Relaxed structures: PdAl2 with Sb on 7 of 14 Al sites

The cell and atoms relaxed within their starting symmetry. The learned potential PET-MAD chose the sites of any additives.

The crystal (AlPdSb), relaxed in r2SCAN:
{"group": "F-43m", "cell": {"a": 6.217}, "sites": [["Al", "4d", 0.25, 0.25, 0.75], ["Pd", "4a", 0, 0, 0], ["Sb", "4c", 0.25, 0.25, 0.25]]}
